Relaxed structures: Pm-3m HfRu(100) on Fm-3m TiN(100)

4 cells of HfRu(100) on 5 of TiN(100), with [001] along [01-3]; the film is strained by +3.9% and +3.9% in the plane and −1.3% along its normal. The learned potential PET-MAD placed the film on the substrate, for up to three pairs of terminations. DFT then relaxed up to 6 Å on each side of the interface, with the rest of the substrate held and the rest of the film rigid, and the same atoms of each slab alone.

The interface (16 Hf, 30 N, 16 Ru and 30 Ti atoms), relaxed in r2SCAN+rVV10:
92
Lattice="2.9929 5.9858 0 -5.9858 2.9929 0 0 0 38.4" pbc="T T F"
N -5.984 2.993 7.433
N -2.991 2.993 7.433
N 0.001 2.993 7.433
N -2.991 5.985 7.433
N 0.001 5.985 7.433
Ti -1.496 1.494 7.616
Ti -4.489 4.487 7.616
Ti -1.496 4.487 7.616
Ti 1.497 4.487 7.616
Ti -1.496 7.48 7.616
N -1.497 1.495 9.597
Ti -2.995 2.991 9.617
Ti -0.002 2.991 9.617
N -4.49 4.488 9.597
N -1.497 4.488 9.597
N 1.496 4.488 9.597
Ti -2.995 5.984 9.617
Ti -0.002 5.984 9.617
Ti 2.991 5.984 9.617
N -1.497 7.481 9.597
Ti -1.499 1.496 11.697
N -2.993 2.992 11.726
N 0 2.992 11.726
Ti -4.492 4.489 11.697
Ti -1.499 4.489 11.697
Ti 1.494 4.489 11.697
N -2.993 5.984 11.726
N 0 5.985 11.726
N 2.992 5.984 11.726
Ti -1.499 7.482 11.697
N -1.497 1.497 13.819
Ti -2.997 2.996 13.836
Ti -0.002 2.992 13.833
N -4.492 4.49 13.819
N -1.497 4.488 13.819
N 1.493 4.488 13.819
Ti -2.991 5.982 13.836
Ti 0.002 5.988 13.837
Ti 2.987 5.983 13.836
N -1.498 7.482 13.783
Ti -1.484 1.524 15.931
Ti -4.519 4.502 15.931
Ti -1.47 4.476 15.931
Ti 1.481 4.46 15.931
Ti -1.498 7.482 15.879
N -2.998 3.002 15.957
N -0.001 2.992 16.014
N -2.99 5.976 15.957
N 0.008 5.989 15.957
N 2.982 5.981 15.957
N -1.498 7.482 17.903
Ti -3.089 3.014 18.024
Ti -2.9 5.964 18.024
Ti 0.02 6.079 18.024
Ti -3.016 8.884 18.024
N -1.533 1.531 18.056
N -4.525 4.453 18.056
N -1.463 4.524 18.056
N 1.531 4.454 18.056
Ti -0.001 2.992 18.19
Ru -1.999 2.1 20.094
Ru -5.094 3.987 20.094
Ru -0.893 4.99 20.094
Ru -3.989 6.878 20.094
Hf -1.497 7.482 21.261
Hf -2.994 4.489 21.464
Hf 1.496 5.986 21.464
Hf -0.001 2.993 21.579
Ru -2.26 2.24 23.108
Ru -5.233 3.726 23.108
Ru -0.754 5.252 23.108
Ru -3.727 6.739 23.108
Hf -2.994 4.489 24.629
Hf 1.496 5.986 24.629
Hf -1.497 7.482 24.573
Hf -0.001 2.993 24.669
Ru -2.245 2.244 26.247
Ru -5.238 3.741 26.247
Ru -0.748 5.237 26.247
Ru -3.741 6.734 26.247
Hf 0.003 2.995 27.795
Hf -2.99 4.491 27.795
Hf 1.499 5.987 27.795
Hf -1.494 7.484 27.795
Ru -2.242 2.239 29.488
Ru -5.235 3.736 29.488
Ru -0.746 5.232 29.488
Ru -3.739 6.729 29.488
Hf 0.006 2.999 30.891
Hf -2.987 4.495 30.891
Hf 1.502 5.992 30.891
Hf -1.491 7.488 30.891

The strained slab of Pm-3m HfRu(100) alone (16 Hf and 16 Ru atoms), relaxed in r2SCAN+rVV10:
32
Lattice="2.9929 5.9858 0 -5.9858 2.9929 0 0 0 24" pbc="T T F"
Ru -2.249 2.245 6.668
Ru -5.242 3.742 6.668
Ru -0.752 5.238 6.668
Ru -3.745 6.735 6.668
Hf -0.004 2.994 7.914
Hf -2.997 4.491 7.914
Hf 1.493 5.987 7.914
Hf -1.5 7.484 7.914
Ru -2.249 2.246 9.615
Ru -5.242 3.743 9.615
Ru -0.752 5.239 9.615
Ru -3.745 6.736 9.615
Hf -0.005 2.995 11.098
Hf -2.997 4.491 11.098
Hf 1.492 5.988 11.098
Hf -1.501 7.484 11.098
Ru -2.249 2.247 12.728
Ru -5.242 3.743 12.728
Ru -0.753 5.24 12.728
Ru -3.746 6.736 12.728
Hf -0.002 2.997 14.276
Hf -2.995 4.493 14.276
Hf 1.495 5.99 14.276
Hf -1.498 7.486 14.276
Ru -2.247 2.241 15.969
Ru -5.24 3.738 15.969
Ru -0.75 5.234 15.969
Ru -3.743 6.731 15.969
Hf 0.002 3.001 17.372
Hf -2.991 4.497 17.372
Hf 1.498 5.994 17.372
Hf -1.495 7.49 17.372

The interface (16 Hf, 30 N, 16 Ru and 30 Ti atoms), relaxed in r2SCAN+rVV10:
92
Lattice="2.9929 5.9858 0 -5.9858 2.9929 0 0 0 38.4" pbc="T T F"
N -5.984 2.993 7.271
N -2.991 2.993 7.271
N 0.001 2.993 7.271
N -2.991 5.985 7.271
N 0.001 5.985 7.271
Ti -1.496 1.494 7.453
Ti -4.489 4.487 7.453
Ti -1.496 4.487 7.453
Ti 1.497 4.487 7.453
Ti -1.496 7.48 7.453
N -1.497 1.495 9.434
N -4.49 4.488 9.434
N -1.497 4.488 9.434
N 1.496 4.488 9.434
N -1.497 7.481 9.434
Ti -2.995 2.991 9.454
Ti -0.002 2.991 9.454
Ti -2.995 5.984 9.454
Ti -0.002 5.984 9.454
Ti 2.991 5.984 9.454
Ti -1.499 1.496 11.534
Ti -4.492 4.489 11.534
Ti -1.499 4.489 11.534
Ti 1.494 4.489 11.534
Ti -1.499 7.482 11.534
N -2.993 2.992 11.563
N 0 2.992 11.563
N -2.993 5.984 11.563
N 0 5.985 11.563
N 2.992 5.984 11.563
N -1.498 1.496 13.626
Ti -2.997 2.995 13.678
Ti 0.001 2.995 13.678
N -4.489 4.491 13.65
N -1.5 4.491 13.65
N 1.497 4.487 13.65
Ti -2.995 5.985 13.688
Ti -0.005 5.983 13.678
N -1.5 7.48 13.65
Ti -2.992 8.975 13.678
Ti -1.498 1.496 15.737
N -5.982 2.991 15.748
N -3 2.994 15.748
N -0.001 2.998 15.748
N -0.003 5.98 15.748
Ti -4.494 4.507 15.782
Ti -1.516 4.486 15.782
Ti 1.512 4.492 15.782
N -2.995 5.986 15.809
Ti -1.495 7.464 15.782
Ti -5.958 3.028 17.739
Ti -3.023 2.957 17.739
Ti -0.037 3.022 17.739
Ti 0.033 5.957 17.739
N -1.498 1.496 17.866
Ti -2.994 5.986 17.868
N -1.527 4.438 18.018
N -4.542 4.519 18.017
N 1.524 4.54 18.017
N -1.447 7.453 18.018
Hf -1.755 3.909 20.199
Hf -5.072 4.747 20.198
Hf 1.751 5.072 20.198
Hf -0.917 7.226 20.199
Ru -2.993 5.988 21.707
Ru -1.497 1.498 21.813
Ru -4.488 2.995 21.948
Ru -0.001 4.492 21.948
Hf 0.742 2.241 23.426
Hf -2.239 3.737 23.426
Hf 2.239 5.246 23.425
Hf -0.742 6.742 23.426
Ru -1.496 1.499 24.987
Ru -4.489 2.995 24.997
Ru 0 4.492 24.997
Ru -2.993 5.988 24.958
Hf 0.748 2.248 26.603
Hf -2.245 3.744 26.603
Hf 2.244 5.24 26.603
Hf -0.748 6.737 26.603
Ru -1.493 1.496 28.125
Ru -4.487 2.992 28.125
Ru 0.003 4.489 28.125
Ru -2.99 5.985 28.125
Hf 0.752 2.244 29.827
Hf -2.241 3.741 29.827
Hf 2.248 5.237 29.827
Hf -0.745 6.734 29.827
Ru -1.494 1.493 31.059
Ru -4.487 2.99 31.059
Ru 0.002 4.486 31.059
Ru -2.991 5.982 31.059

The strained slab of Pm-3m HfRu(100) alone (16 Hf and 16 Ru atoms), relaxed in r2SCAN+rVV10:
32
Lattice="2.9929 5.9858 0 -5.9858 2.9929 0 0 0 24" pbc="T T F"
Hf 0.753 2.253 6.692
Hf -2.241 3.75 6.699
Hf 2.248 5.246 6.692
Hf -0.744 6.744 6.699
Ru -1.495 1.508 8.082
Ru -4.48 3.006 8.077
Ru 0.001 4.5 8.077
Ru -2.988 6.002 8.083
Hf 0.751 2.259 9.78
Hf -2.242 3.755 9.783
Hf 2.248 5.251 9.78
Hf -0.746 6.748 9.784
Ru -1.494 1.51 11.283
Ru -4.488 3.006 11.281
Ru 0.002 4.502 11.281
Ru -2.992 5.999 11.283
Hf 0.748 2.258 12.924
Hf -2.245 3.755 12.924
Hf 2.244 5.251 12.924
Hf -0.749 6.748 12.924
Ru -1.494 1.506 14.446
Ru -4.487 3.003 14.446
Ru 0.003 4.499 14.446
Ru -2.99 5.996 14.446
Hf 0.752 2.255 16.148
Hf -2.241 3.752 16.148
Hf 2.248 5.248 16.148
Hf -0.745 6.744 16.148
Ru -1.495 1.504 17.38
Ru -4.487 3 17.38
Ru 0.002 4.497 17.38
Ru -2.991 5.993 17.38
